Relaxed structures: Fm-3m ThSe(100) on Fm-3m Au(100)

1 cell of ThSe(100) on 2 of Au(100), with [01-1] along [001]; the film is strained by −1.9% and −1.9% in the plane and +1.0% along its normal. The learned potential PET-MAD placed the film on the substrate, for up to three pairs of terminations. DFT then relaxed up to 6 Å on each side of the interface, with the rest of the substrate held and the rest of the film rigid, and the same atoms of each slab alone.

The interface (12 Au, 4 Se and 4 Th atoms), relaxed in r2SCAN+rVV10:
20
Lattice="2.9074 2.9074 0 -2.9074 2.9074 0 0 0 36" pbc="T T F"
Au -1.451 4.355 6.518
Au 1.456 4.355 6.518
Au 0.001 2.9 8.555
Au 0.001 5.807 8.555
Au -1.447 1.457 10.623
Au -1.447 4.364 10.623
Au -2.901 2.912 12.654
Au 0.006 2.912 12.654
Au -1.449 1.458 14.694
Au 1.458 1.458 14.682
Au 0.003 0.005 16.82
Au 0.003 2.912 16.819
Th 1.457 1.459 19.011
Se -1.451 1.459 20.103
Se 1.454 1.459 22.934
Th -1.453 1.459 23.027
Se 1.45 4.354 25.861
Th -1.457 4.354 26.298
Th 1.446 4.326 28.756
Se -1.463 4.327 29.43

The strained slab of Fm-3m ThSe(100) alone (4 Se and 4 Th atoms), relaxed in r2SCAN+rVV10:
8
Lattice="2.9074 2.9074 0 -2.9074 2.9074 0 0 0 23.04" pbc="T T F"
Se 1.45 4.348 6.667
Th -1.458 4.348 7.335
Th 1.451 4.361 9.852
Se 1.451 1.454 10.32
Se 1.449 4.364 12.872
Th 1.45 1.457 13.309
Th 1.445 4.336 15.767
Se -1.464 4.336 16.44
